Relaxed point defects in LaCuS2 (P21/c)

Each is one defect in a periodic cell, named by the atoms that it adds and removes. Nearby atoms may have rearranged, and its site needn't be the most stable one. Unless it was free, the lattice is the bulk crystal's, which may come from another functional.

S in place of one Cu atom (Cu11La12S25, charge +1), loosely relaxed in r2SCAN:
48
Lattice="6.6197 -7.3094 0.0615 -1.0348 -7.3094 6.849 -5.5849 -7.3094 -6.9105" pbc="T T T"
La -0.516 -10.611 -5.565
S -3.088 -11.846 -5.37
S -2.009 -8.222 -4.995
La -4.662 -6.921 -4.872
Cu -3.185 -9.752 -3.739
Cu -2.299 -5.187 -3.457
S 1.191 -16.583 -3.36
S -0.109 -12.608 -3.435
S 2.766 -9.906 -3.418
S 0.845 -9.192 -3.322
Cu -2.376 -12.183 -3.165
La -0.876 -15.019 -2.038
S -3.562 -13.821 -1.989
S 3.031 -13.647 -1.934
La -1.045 -7.602 -1.897
S -2.465 -10.144 -1.565
S 3.886 -9.892 -1.59
La -5.096 -11.39 -1.4
La 1.357 -11.444 -1.27
Cu -3.779 -15.819 -0.36
Cu -3.721 -8.722 -0.23
Cu 2.842 -8.497 -0.204
S -0.597 -20.269 -0.014
S 0.606 -8.935 0.019
S -0.598 -5.47 -0.027
S 0.546 -1.679 -0.032
S 0.657 -16.347 0.11
S -0.533 -13.058 0.064
Cu -2.78 -13.493 0.154
Cu 3.766 -13.37 0.331
Cu 3.762 -6.149 0.373
S -3.983 -11.984 1.298
La -1.444 -10.601 1.364
La 5.215 -10.523 1.542
S 2.533 -11.773 1.559
S -2.684 -7.944 1.627
S 3.583 -8.135 1.926
La 0.882 -6.893 2.031
La 1.134 -14.266 2.122
Cu 2.376 -9.733 3.137
S -1.076 -12.661 3.419
S 0.113 -9.299 3.432
S -1.118 -5.254 3.443
Cu 3.224 -12.103 3.786
La 4.703 -14.92 4.817
S 2.054 -13.737 4.962
S 3.094 -10.101 5.333
La 0.452 -11.356 5.473

La in place of one S atom (Cu12La13S23, charge +1, atomic moments summing to 1 μB), loosely relaxed in r2SCAN:
48
Lattice="6.6197 -7.3094 0.0615 -1.0348 -7.3094 6.849 -5.5849 -7.3094 -6.9105" pbc="T T T"
La -0.558 -10.625 -5.534
S -2.027 -8.139 -5.089
La -4.75 -6.9 -5.006
Cu -3.168 -9.575 -3.735
S -0.176 -12.694 -3.504
S 1.134 -9.416 -3.5
Cu -2.526 -5.423 -3.461
S 1.214 -16.496 -3.312
Cu -2.443 -12.069 -3.158
La -1.083 -15.027 -2.096
La -0.737 -7.803 -2.144
S -3.662 -13.745 -1.954
S -2.418 -10.212 -1.671
La 1.325 -11.361 -1.467
La -5.203 -11.378 -1.412
S 4.023 -10.14 -1.444
Cu -2.496 -5.174 -1.158
La 2.69 -15.112 -0.95
Cu -3.822 -15.885 -0.391
Cu 2.853 -8.575 -0.249
S -0.699 -20.278 -0.104
S 0.382 -16.345 0.025
S -0.602 -13.012 -0.031
S 0.6 -9.028 0.026
S -0.669 -5.717 0.018
S 0.533 -1.703 -0.035
Cu -2.9 -13.461 0.252
Cu 3.668 -6.145 0.309
La -1.456 -10.627 1.326
S -4.152 -11.813 1.397
La 5.178 -10.505 1.474
S 2.433 -4.578 1.502
Cu 4.158 -13.473 1.555
S 2.475 -11.841 1.566
S 3.483 -15.615 1.926
S 3.547 -8.214 1.943
La 0.858 -14.268 2.114
La 0.942 -6.974 2.094
Cu 2.329 -17.28 3.132
Cu 2.289 -9.902 3.055
S -1.185 -12.642 3.379
S 0.041 -9.343 3.416
S -1.217 -5.33 3.39
Cu 3.091 -12.221 3.83
La 4.557 -15.081 4.805
S 1.888 -13.852 4.982
S 2.962 -10.161 5.307
La 0.366 -11.402 5.474

La in place of one S atom (Cu12La13S23, charge +3), loosely relaxed in r2SCAN:
48
Lattice="6.6197 -7.3094 0.0615 -1.0348 -7.3094 6.849 -5.5849 -7.3094 -6.9105" pbc="T T T"
La -0.711 -10.5 -5.576
S -3.203 -11.819 -5.281
S -2.122 -8.105 -4.981
La 1.809 -14.206 -4.784
Cu -3.347 -9.68 -3.774
S -0.041 -12.311 -3.374
Cu -2.442 -5.235 -3.404
S 1.038 -16.54 -3.33
Cu -2.382 -12.042 -3.092
La -1.026 -14.948 -2.084
La -1 -7.684 -2.062
S -3.636 -13.711 -1.977
S 2.991 -13.764 -1.841
S -2.603 -10.063 -1.592
La -5.245 -11.334 -1.411
S 3.964 -10.01 -1.363
La 1.536 -4.091 -1.206
La 1.423 -11.492 -1.08
Cu -3.87 -15.768 -0.435
Cu -3.849 -8.503 -0.38
Cu 2.755 -8.323 -0.336
S 0.557 -8.938 -0.082
S -0.724 -20.173 0.044
S -0.695 -12.985 -0.002
S -0.658 -5.57 -0.031
S 0.546 -1.645 0.034
Cu -2.915 -13.543 0.241
S 0.568 -16.288 0.27
Cu 3.743 -13.425 0.384
Cu 3.718 -6.146 0.565
La -1.522 -10.501 1.17
S -4.113 -11.952 1.347
La 5.14 -10.513 1.472
S 2.465 -11.674 1.64
S -2.971 -7.945 1.73
S 3.474 -8.119 1.949
La 0.931 -13.961 2.054
La 0.786 -6.909 2.072
La 1.795 -17.049 2.873
Cu 2.21 -9.788 3.12
S -1.18 -12.562 3.424
S -1.218 -5.252 3.444
S -0.094 -9.339 3.47
Cu 3.159 -12.113 3.846
Cu -2.017 -10.563 4.107
La 4.648 -14.867 4.946
S 1.932 -13.815 4.931
S 3.031 -10.037 5.327

La in place of one S atom (Cu12La13S23, charge +5), loosely relaxed in r2SCAN:
48
Lattice="6.6197 -7.3094 0.0615 -1.0348 -7.3094 6.849 -5.5849 -7.3094 -6.9105" pbc="T T T"
La -0.569 -10.556 -5.64
S -3.119 -11.799 -5.437
S -1.935 -8.014 -5.084
La -4.741 -6.857 -5.137
Cu -3.107 -9.521 -3.833
S 1.213 -9.372 -3.646
S -0.018 -12.615 -3.538
S 1.312 -16.358 -3.318
Cu -2.201 -4.275 -3.288
Cu -2.318 -12.016 -3.227
La -1.111 -14.968 -2.278
La -0.527 -7.723 -2.284
S -3.596 -13.648 -2.048
S -2.365 -10.048 -1.704
La -5.181 -11.382 -1.556
La 1.463 -11.237 -1.485
S 4.214 -10.211 -1.468
La -3.794 -7.816 -0.979
Cu -3.72 -15.86 -0.399
Cu 2.951 -8.478 -0.402
S -0.65 -20.17 -0.186
S -0.509 -12.925 -0.183
S -0.922 -5.804 -0.194
S 0.49 -16.204 -0.073
S 0.717 -8.986 -0.12
S 0.653 -1.669 -0.059
Cu -2.8 -13.45 0.133
Cu 3.744 -6.113 0.298
La -1.328 -10.549 1.238
La 5.231 -10.495 1.349
S -3.99 -11.919 1.441
Cu 1.756 -17.2 1.503
Cu 4.148 -13.409 1.549
S 2.515 -11.728 1.484
S 3.634 -8.152 1.801
S 3.494 -15.539 1.865
La 0.966 -6.899 1.913
La 0.865 -13.977 2.028
Cu 2.37 -9.807 2.974
S -1.126 -12.512 3.34
S 0.139 -9.246 3.319
S -1.145 -5.276 3.276
Cu 3.167 -12.155 3.744
Cu 2.304 -16.258 3.773
La -1.807 -7.67 4.741
S 1.986 -13.835 4.892
S 3.052 -10.103 5.23
La 0.441 -11.335 5.417

La in place of one S atom (Cu12La13S23, charge -1, atomic moments summing to 1.1 μB), loosely relaxed in r2SCAN:
48
Lattice="6.6197 -7.3094 0.0615 -1.0348 -7.3094 6.849 -5.5849 -7.3094 -6.9105" pbc="T T T"
La -0.59 -10.661 -5.394
La -4.704 -6.935 -5.095
S -2.033 -8.17 -4.981
S 1.206 -9.414 -3.493
Cu -2.536 -5.31 -3.482
S 1.186 -16.56 -3.418
S -0.033 -12.822 -3.386
Cu -3.052 -9.653 -3.387
Cu -2.36 -12.02 -3.184
La -1.34 -15.15 -2.157
La -0.715 -7.729 -2.194
S -3.61 -13.579 -1.976
La 1.881 -14.55 -1.505
La 1.429 -11.256 -1.39
La -5.115 -11.238 -1.422
S 4.079 -10.167 -1.373
S -2.794 -9.176 -1.056
Cu -2.528 -5.223 -1.148
Cu -3.839 -16.099 -0.167
Cu 2.903 -8.532 -0.223
S -0.64 -20.206 -0.094
S -0.525 -13.032 -0.083
S 0.289 -16.321 0.012
S 0.628 -8.97 0.004
S -0.62 -5.764 0
S 0.515 -1.823 0.026
Cu -2.845 -13.559 0.248
Cu 3.741 -6.094 0.156
Cu -2.539 -7.157 0.362
S -4.06 -11.826 1.313
La -1.402 -10.575 1.368
S 2.491 -4.707 1.388
La 5.061 -10.666 1.495
S 2.349 -11.694 1.701
La 1.065 -14.286 2.017
S 3.528 -8.262 1.983
La 0.915 -6.929 2.109
S -2.994 -8.311 2.226
Cu 2.388 -17.344 3.146
Cu 2.268 -9.902 3.138
S -1.126 -12.659 3.305
S 0.061 -9.299 3.478
S -1.165 -5.317 3.469
Cu 3.169 -12.328 3.744
La 4.638 -15.067 4.9
S 1.926 -13.908 4.924
S 2.919 -10.225 5.404
La 0.362 -11.464 5.455

La in place of one S atom (Cu12La13S23, charge -3), loosely relaxed in r2SCAN:
48
Lattice="6.6197 -7.3094 0.0615 -1.0348 -7.3094 6.849 -5.5849 -7.3094 -6.9105" pbc="T T T"
La -0.579 -10.669 -5.381
La -4.668 -6.949 -5.07
S -2.024 -8.18 -4.969
S 1.213 -9.431 -3.469
Cu -2.549 -5.287 -3.46
S 1.169 -16.575 -3.437
S -0.03 -12.835 -3.401
Cu -3.016 -9.653 -3.368
Cu -2.344 -11.991 -3.208
La -1.309 -15.158 -2.162
La -0.728 -7.73 -2.182
S -3.594 -13.576 -2.049
La 1.886 -14.516 -1.53
La -5.071 -11.228 -1.453
La 1.484 -11.317 -1.384
S 4.11 -10.177 -1.345
Cu -2.552 -5.256 -1.093
S -2.817 -9.167 -1.013
Cu -3.835 -16.081 -0.157
Cu 2.914 -8.515 -0.219
S -0.592 -20.196 -0.101
S -0.547 -13.027 -0.109
S 0.287 -16.331 0.008
S 0.637 -9.001 -0.005
S -0.539 -5.744 -0.046
S 0.51 -1.845 0.041
Cu 3.795 -6.04 0.073
Cu -2.878 -13.591 0.19
Cu -2.726 -7.083 0.41
S -4.037 -11.855 1.278
S 2.516 -4.732 1.335
La -1.399 -10.575 1.369
La 5.005 -10.714 1.48
S 2.229 -11.626 1.811
La 1.053 -14.304 1.989
S 3.525 -8.273 1.998
La 0.921 -6.924 2.071
S -2.985 -8.329 2.252
Cu 2.411 -17.324 3.216
Cu 2.255 -9.838 3.206
S -1.137 -12.658 3.297
S -1.175 -5.34 3.449
S 0.041 -9.257 3.481
Cu 3.171 -12.374 3.729
La 4.637 -15.07 4.916
S 1.922 -13.934 4.913
La 0.363 -11.453 5.433
S 2.911 -10.207 5.433

La in place of one S atom (Cu12La13S23, charge +2, atomic moments summing to 0.5 μB), loosely relaxed in r2SCAN:
48
Lattice="6.6197 -7.3094 0.0615 -1.0348 -7.3094 6.849 -5.5849 -7.3094 -6.9105" pbc="T T T"
La -0.544 -10.622 -5.497
S -3.172 -11.831 -5.343
S -2.037 -8.126 -5.045
La -4.759 -6.89 -5.03
Cu -3.214 -9.725 -3.848
S -0.133 -12.727 -3.455
S 1.197 -9.412 -3.512
Cu -2.485 -5.507 -3.5
S 1.201 -16.462 -3.308
Cu -2.4 -12.108 -3.112
La -1.18 -15.057 -2.125
La -0.621 -7.784 -2.137
S -3.672 -13.729 -1.939
S -2.372 -10.16 -1.699
S 4.04 -10.159 -1.456
La -5.225 -11.389 -1.424
La 1.371 -11.352 -1.44
Cu -2.549 -5.263 -1.176
La 2.667 -15.217 -0.983
Cu -3.833 -15.924 -0.329
Cu 2.873 -8.554 -0.266
S -0.721 -20.253 -0.105
S 0.36 -16.309 0.022
S -0.577 -13.036 -0.041
S 0.623 -9.03 0.043
S -0.671 -5.706 0.006
S 0.514 -1.69 -0.026
Cu -2.88 -13.491 0.26
Cu 3.648 -6.09 0.322
La -1.434 -10.651 1.344
S -4.135 -11.808 1.386
Cu 4.117 -13.442 1.488
La 5.135 -10.501 1.457
S 2.456 -11.786 1.613
S -3.128 -8.291 1.763
S 3.53 -8.193 1.953
La 0.89 -14.208 2.129
La 0.925 -6.95 2.093
Cu 2.382 -17.291 3.085
Cu 2.281 -9.862 3.08
S -1.156 -12.65 3.372
S 0.024 -9.311 3.423
S -1.244 -5.331 3.389
Cu 3.075 -12.216 3.854
La 4.547 -15.079 4.813
S 1.858 -13.852 5.015
S 2.949 -10.164 5.333
La 0.342 -11.368 5.47

La in place of one S atom (Cu12La13S23, charge +4, atomic moments summing to 0.4 μB), loosely relaxed in r2SCAN:
48
Lattice="6.6197 -7.3094 0.0615 -1.0348 -7.3094 6.849 -5.5849 -7.3094 -6.9105" pbc="T T T"
La -0.556 -10.559 -5.634
S -3.118 -11.793 -5.445
S -1.926 -8.03 -5.109
La -4.66 -6.811 -5.051
Cu -3.13 -9.563 -3.889
S 1.195 -9.341 -3.632
S -0.059 -12.604 -3.543
S 1.297 -16.373 -3.323
Cu -2.328 -12.014 -3.22
Cu -2.316 -4.596 -3.2
La -1.113 -14.963 -2.283
La -0.595 -7.694 -2.28
S -3.607 -13.661 -2.059
S -2.395 -10.045 -1.731
La -5.17 -11.382 -1.533
La 1.505 -11.276 -1.523
S 4.249 -10.212 -1.519
La -3.82 -7.787 -1.026
Cu -3.713 -15.848 -0.413
Cu 2.954 -8.528 -0.387
S -0.503 -12.909 -0.184
S -0.821 -5.755 -0.154
S -0.622 -20.18 -0.148
S 0.473 -16.194 -0.073
S 0.7 -8.984 -0.133
S 0.666 -1.644 -0.037
Cu -2.787 -13.443 0.108
Cu 3.751 -6.119 0.289
La -1.356 -10.541 1.25
La 5.239 -10.479 1.341
S -3.971 -11.878 1.392
Cu 1.771 -17.157 1.512
Cu 4.175 -13.394 1.523
S 2.532 -11.732 1.471
S 3.626 -8.149 1.801
S 3.493 -15.517 1.876
La 0.967 -6.898 1.906
La 0.862 -13.975 2.034
Cu 2.37 -9.808 2.968
S -1.13 -12.513 3.336
S 0.139 -9.246 3.324
S -1.142 -5.267 3.287
Cu 3.17 -12.153 3.74
Cu 2.277 -16.211 3.807
La -1.804 -7.664 4.763
S 2 -13.817 4.895
S 3.05 -10.106 5.225
La 0.43 -11.323 5.422

La in place of one S atom (Cu12La13S23, charge -2, atomic moments summing to 0.5 μB), loosely relaxed in r2SCAN:
48
Lattice="6.6197 -7.3094 0.0615 -1.0348 -7.3094 6.849 -5.5849 -7.3094 -6.9105" pbc="T T T"
La -0.598 -10.669 -5.386
La -4.684 -6.938 -5.076
S -2.035 -8.177 -4.973
S 1.161 -16.608 -3.465
S 1.215 -9.43 -3.483
Cu -2.534 -5.299 -3.473
S -0.028 -12.828 -3.391
Cu -3.03 -9.689 -3.398
Cu -2.34 -12.018 -3.182
La -1.315 -15.159 -2.178
La -0.732 -7.737 -2.192
S -3.596 -13.593 -2.008
La 1.905 -14.548 -1.556
La 1.472 -11.301 -1.375
La -5.071 -11.233 -1.441
S 4.094 -10.182 -1.37
Cu -2.561 -5.237 -1.114
S -2.804 -9.18 -1.019
Cu -3.844 -16.089 -0.156
Cu 2.909 -8.52 -0.227
S -0.602 -20.21 -0.097
S -0.53 -13.035 -0.098
S 0.288 -16.336 0.011
S 0.634 -8.988 -0.008
S -0.56 -5.77 -0.044
S 0.503 -1.842 0.035
Cu 3.78 -6.044 0.094
Cu -2.852 -13.571 0.217
Cu -2.7 -7.019 0.421
S -4.035 -11.835 1.296
La -1.386 -10.57 1.369
S 2.497 -4.733 1.352
La 4.971 -10.728 1.456
S 2.224 -11.605 1.828
La 1.096 -14.282 2.019
S 3.525 -8.267 1.989
La 0.925 -6.924 2.072
S -2.975 -8.32 2.235
Cu 2.411 -17.321 3.193
Cu 2.261 -9.819 3.217
S -1.121 -12.663 3.291
S -1.169 -5.334 3.443
S 0.044 -9.253 3.493
Cu 3.18 -12.366 3.737
La 4.628 -15.072 4.917
S 1.927 -13.927 4.921
La 0.362 -11.462 5.435
S 2.92 -10.21 5.434

La in place of one Cu atom (Cu11La13S24, charge +2), loosely relaxed in r2SCAN:
48
Lattice="6.6197 -7.3094 0.0615 -1.0348 -7.3094 6.849 -5.5849 -7.3094 -6.9105" pbc="T T T"
La -0.596 -10.589 -5.54
S -3.101 -11.865 -5.345
S -2.066 -8.184 -4.999
La -4.695 -6.969 -4.84
Cu -3.241 -9.759 -3.724
S 1.132 -16.624 -3.353
S -0.101 -12.62 -3.429
S 0.716 -9.274 -3.324
Cu -2.357 -12.146 -3.122
Cu -2.336 -4.856 -2.951
La -0.937 -15.031 -2.075
La -1.062 -7.651 -1.961
S -3.569 -13.778 -1.943
S 2.948 -13.755 -1.809
S 4.094 -10.123 -1.571
S -2.506 -10.139 -1.542
La -5.138 -11.391 -1.405
La 1.4 -11.394 -1.321
Cu -3.777 -15.87 -0.384
Cu -3.742 -8.479 -0.394
Cu 2.882 -8.51 -0.34
S -0.589 -20.25 0.024
S -0.591 -12.99 -0.019
S 0.64 -8.944 -0.004
S -0.581 -5.561 -0.011
S 0.595 -1.7 0.027
S 0.685 -16.299 0.179
Cu -2.794 -13.621 0.255
Cu 3.76 -13.358 0.386
Cu 3.768 -6.194 0.401
La -1.252 -10.578 1.323
S -3.893 -12.081 1.47
La 5.18 -10.553 1.453
S 2.494 -11.758 1.581
S -2.681 -7.93 1.672
S 3.597 -8.162 1.891
La 0.85 -13.98 2.121
La 0.909 -6.915 2.063
La 2.104 -17.052 2.62
Cu 2.375 -9.776 3.115
S -1.131 -5.288 3.442
S -1.149 -12.596 3.458
S 0.133 -9.311 3.461
Cu 3.231 -12.158 3.795
La 4.762 -14.958 4.907
S 2.048 -13.824 4.941
S 3.101 -10.119 5.332
La 0.469 -11.379 5.525

La in place of one Cu atom (Cu11La13S24, charge +1, atomic moments summing to 0.5 μB), loosely relaxed in r2SCAN:
48
Lattice="6.6197 -7.3094 0.0615 -1.0348 -7.3094 6.849 -5.5849 -7.3094 -6.9105" pbc="T T T"
La -0.586 -10.585 -5.527
S -3.104 -11.863 -5.352
S -2.084 -8.205 -4.983
La -4.69 -6.962 -4.822
Cu -3.257 -9.786 -3.723
S 1.13 -16.636 -3.353
S -0.104 -12.61 -3.44
S 0.753 -9.244 -3.329
Cu -2.357 -12.16 -3.131
Cu -2.301 -4.884 -2.928
La -0.918 -15.038 -2.077
S -3.56 -13.792 -1.96
La -1.075 -7.641 -1.961
S 2.917 -13.723 -1.805
S -2.491 -10.147 -1.547
S 4.085 -10.116 -1.535
La -5.117 -11.414 -1.408
La 1.3 -11.328 -1.257
Cu -3.773 -15.883 -0.37
Cu -3.746 -8.466 -0.404
Cu 2.887 -8.494 -0.324
S -0.579 -20.258 0.023
S -0.587 -13.083 -0.015
S 0.643 -8.836 -0.025
S -0.61 -5.533 -0.01
S 0.593 -1.694 0.029
S 0.706 -16.358 0.184
Cu -2.788 -13.633 0.233
Cu 3.712 -13.326 0.377
Cu 3.77 -6.175 0.394
La -1.21 -10.578 1.276
S -3.889 -12.099 1.431
La 5.151 -10.539 1.45
S 2.457 -11.732 1.596
S -2.692 -7.923 1.661
S 3.589 -8.149 1.909
La 0.907 -14.022 2.114
La 0.881 -6.915 2.055
La 2.185 -17.088 2.626
Cu 2.365 -9.767 3.125
S -1.119 -12.627 3.445
S -1.135 -5.284 3.447
S 0.133 -9.313 3.469
Cu 3.231 -12.146 3.799
La 4.74 -14.984 4.881
S 2.062 -13.804 4.946
S 3.101 -10.118 5.345
La 0.465 -11.381 5.508

Cu in place of one S atom (Cu13La12S23, charge +1), loosely relaxed in r2SCAN:
48
Lattice="6.6197 -7.3094 0.0615 -1.0348 -7.3094 6.849 -5.5849 -7.3094 -6.9105" pbc="T T T"
La -0.465 -10.567 -5.507
S -3.069 -11.828 -5.339
S -2.034 -8.142 -4.996
La -4.717 -6.918 -4.972
Cu -3.226 -9.675 -3.722
S 1.132 -16.55 -3.422
S -0.076 -12.632 -3.419
S 1.131 -9.296 -3.447
Cu -2.358 -12.124 -3.127
Cu -2.409 -4.833 -3.05
La -0.986 -15.009 -2.073
La -0.847 -7.724 -2.055
S -3.59 -13.727 -1.908
Cu 2.91 -13.98 -1.792
S 4.089 -10.164 -1.561
S -2.53 -10.059 -1.547
La -5.191 -11.347 -1.442
La 1.429 -11.324 -1.353
Cu -3.778 -15.853 -0.347
Cu -3.771 -8.559 -0.303
Cu 2.878 -8.513 -0.338
S -0.636 -20.239 -0.052
S 0.588 -16.267 -0.005
S -0.612 -12.939 -0.019
S 0.618 -8.994 0.016
S -0.633 -5.689 -0.01
S 0.57 -1.677 -0.033
Cu -2.887 -13.451 0.338
Cu 3.742 -6.14 0.37
Cu 3.798 -13.532 0.527
La -1.455 -10.601 1.383
La 5.166 -10.582 1.411
S 2.526 -11.83 1.544
S -4.126 -11.854 1.564
S -3.029 -8.174 1.858
S 3.588 -8.183 1.888
La 0.935 -14.196 2.031
La 0.952 -6.914 2.073
Cu 2.336 -17.085 3.069
Cu 2.356 -9.792 3.108
S -1.166 -12.643 3.43
S 0.098 -9.311 3.42
S -1.148 -5.31 3.408
Cu 3.2 -12.153 3.78
La 4.63 -15.018 4.826
S 1.981 -13.78 4.984
S 3.047 -10.103 5.328
La 0.415 -11.375 5.49

Cu in place of one S atom (Cu13La12S23, charge +3), loosely relaxed in r2SCAN:
48
Lattice="6.6197 -7.3094 0.0615 -1.0348 -7.3094 6.849 -5.5849 -7.3094 -6.9105" pbc="T T T"
La -0.571 -10.666 -5.656
S -3.152 -11.809 -5.393
S -1.93 -8.187 -5.024
La -4.653 -6.906 -4.921
Cu -3.225 -9.797 -3.868
S -0.093 -12.494 -3.474
S 1.166 -16.57 -3.397
Cu -2.386 -12.19 -3.201
Cu -2.376 -4.849 -3.187
La -1.128 -7.605 -2.154
La -0.844 -14.994 -2.017
S -3.54 -13.777 -1.946
S 2.984 -13.802 -1.947
S 3.973 -10.09 -1.811
S -2.536 -10.093 -1.629
La 1.508 -11.535 -1.35
La -5.139 -11.381 -1.425
Cu 2.541 -8.428 -1.29
Cu -3.761 -15.794 -0.415
Cu -3.801 -8.556 -0.401
S 0.592 -8.965 -0.294
S -0.647 -20.313 -0.067
S -0.647 -5.566 -0.121
S 0.594 -1.642 -0.07
S -0.558 -12.977 -0.022
S 0.594 -16.334 0.222
Cu -2.822 -13.476 0.272
Cu 3.757 -13.455 0.273
Cu 3.726 -6.26 0.395
La -1.462 -10.575 1.189
Cu 2.13 -9.683 1.16
S -4.088 -11.844 1.411
La 5.251 -10.516 1.446
S 2.607 -11.84 1.493
S -2.97 -8.069 1.731
S 3.586 -8.108 1.932
La 0.847 -6.817 1.945
La 1.003 -14.103 2.04
Cu 2.648 -17.163 2.823
S -1.15 -12.616 3.335
S 0.052 -9.265 3.282
S -1.121 -5.277 3.382
Cu 2.267 -9.201 3.558
Cu 3.28 -11.988 3.772
La 4.638 -14.994 4.756
S 2.003 -13.656 4.912
S 3.127 -10.15 5.337
La 0.379 -11.301 5.395

Cu in place of one S atom (Cu13La12S23, charge -1), loosely relaxed in r2SCAN:
48
Lattice="6.6197 -7.3094 0.0615 -1.0348 -7.3094 6.849 -5.5849 -7.3094 -6.9105" pbc="T T T"
La -0.421 -10.579 -5.476
S -3.065 -11.823 -5.34
S -1.989 -8.175 -5.043
La -4.624 -6.849 -4.927
Cu -3.21 -9.676 -3.76
S 1.153 -16.547 -3.433
S -0.063 -12.644 -3.396
S 1.127 -9.306 -3.404
Cu -2.459 -5.094 -3.398
Cu -2.332 -12.093 -3.111
La -0.931 -15.027 -2.057
La -0.969 -7.66 -2.067
S -3.561 -13.752 -1.964
Cu 2.995 -13.833 -1.85
S -2.538 -10.062 -1.577
La -5.14 -11.34 -1.433
S 4.101 -10.094 -1.405
La 1.544 -11.402 -1.342
Cu -3.765 -15.816 -0.385
Cu -3.795 -8.334 -0.36
Cu 2.876 -8.497 -0.278
S -0.621 -20.244 -0.042
S 0.572 -16.336 0.01
S -0.58 -12.973 -0.023
S 0.613 -8.963 -0.009
S -0.636 -5.638 -0.013
S 0.596 -1.665 -0.021
Cu -2.847 -13.432 0.244
Cu 3.732 -13.488 0.444
Cu 3.749 -6.118 0.369
S -4.069 -11.786 1.33
La -1.449 -10.573 1.336
La 5.159 -10.564 1.411
S 2.526 -11.795 1.613
S 3.588 -8.148 1.935
La 0.996 -14.251 2.009
S -3.054 -8.28 2.021
La 0.939 -6.905 2.048
Cu 2.366 -9.809 3.088
Cu 2.358 -17.117 3.284
S -1.124 -12.611 3.378
S 0.118 -9.291 3.411
S -1.137 -5.308 3.416
Cu 3.223 -12.142 3.828
La 4.627 -15.04 4.833
S 1.986 -13.753 5
S 3.055 -10.103 5.341
La 0.403 -11.351 5.465

Cu in place of one S atom (Cu13La12S23, charge -3), loosely relaxed in r2SCAN:
48
Lattice="6.6197 -7.3094 0.0615 -1.0348 -7.3094 6.849 -5.5849 -7.3094 -6.9105" pbc="T T T"
La -0.464 -10.555 -5.46
S -3.103 -11.864 -5.399
S -2.036 -8.16 -4.996
La -4.682 -6.856 -4.828
Cu -3.206 -9.637 -3.678
S 1.129 -16.68 -3.45
S -0.203 -12.531 -3.445
S 1.108 -9.287 -3.382
Cu -2.529 -5.12 -3.276
Cu -2.426 -12.058 -3.147
La -0.764 -14.948 -2.058
S -3.555 -13.738 -1.965
La -1.041 -7.624 -2.046
Cu 2.68 -13.925 -1.921
S -2.577 -10.05 -1.504
La 1.555 -11.531 -1.381
La -5.164 -11.377 -1.418
S 4.099 -10.092 -1.412
Cu -3.763 -15.802 -0.344
Cu -3.787 -8.345 -0.32
Cu 2.865 -8.579 -0.229
S -0.632 -20.254 -0.013
S -0.615 -12.985 0.025
S 0.593 -8.977 -0.019
S -0.582 -5.616 -0.014
S 0.592 -1.682 -0.006
S 0.578 -16.371 0.053
Cu -2.895 -13.383 0.221
Cu 3.731 -13.404 0.225
Cu 3.737 -6.175 0.365
S -4.09 -11.79 1.397
La -1.439 -10.583 1.35
La 5.152 -10.581 1.413
S 2.55 -11.815 1.582
La 1.02 -14.265 2.034
S -3.054 -8.333 2.044
S 3.607 -8.162 1.954
La 0.945 -6.943 2.044
Cu 2.397 -9.812 3.11
Cu 2.331 -17.179 3.259
S -1.138 -12.608 3.406
S 0.136 -9.312 3.422
S -1.128 -5.355 3.409
Cu 3.251 -12.137 3.79
La 4.621 -15.058 4.844
S 2.027 -13.713 4.953
S 3.087 -10.049 5.357
La 0.458 -11.357 5.463

Cu in place of one S atom (Cu13La12S23, charge +4, atomic moments summing to 0.9 μB), loosely relaxed in r2SCAN:
48
Lattice="6.6197 -7.3094 0.0615 -1.0348 -7.3094 6.849 -5.5849 -7.3094 -6.9105" pbc="T T T"
La -0.545 -10.659 -5.651
S -3.127 -11.816 -5.336
S -1.939 -8.201 -5.04
La -4.673 -6.92 -4.923
Cu -3.253 -9.863 -3.932
S -0.067 -12.497 -3.477
S 1.178 -16.59 -3.387
Cu -2.397 -4.823 -3.175
Cu -2.324 -12.115 -3.091
La -1.103 -7.594 -2.148
La -0.788 -15.006 -1.998
S -3.502 -13.802 -1.933
S 2.98 -13.827 -1.93
S 3.925 -10.071 -1.93
S -2.527 -10.111 -1.671
La -5.148 -11.412 -1.431
Cu 2.488 -8.444 -1.354
La 1.503 -11.542 -1.326
Cu -3.788 -15.765 -0.47
Cu -3.805 -8.503 -0.486
S 0.601 -8.97 -0.273
S -0.654 -20.31 -0.069
S -0.661 -5.525 -0.146
S 0.578 -1.66 -0.073
S -0.553 -13 -0.006
S 0.632 -16.359 0.249
Cu -2.805 -13.553 0.333
Cu 3.763 -13.445 0.3
Cu 3.74 -6.279 0.439
La -1.442 -10.587 1.197
Cu 2.128 -9.669 1.224
S -4.073 -11.886 1.396
S 2.605 -11.833 1.52
La 5.239 -10.524 1.474
S -2.951 -8.073 1.683
S 3.589 -8.09 1.941
La 0.807 -6.8 1.903
La 1.02 -14.097 2.06
Cu 2.574 -17.175 2.685
S -1.166 -12.616 3.326
S 0.052 -9.245 3.282
S -1.125 -5.299 3.384
Cu 2.241 -9.007 3.65
Cu 3.281 -12.011 3.808
La 4.622 -14.999 4.75
S 2 -13.663 4.948
S 3.137 -10.15 5.314
La 0.386 -11.296 5.37
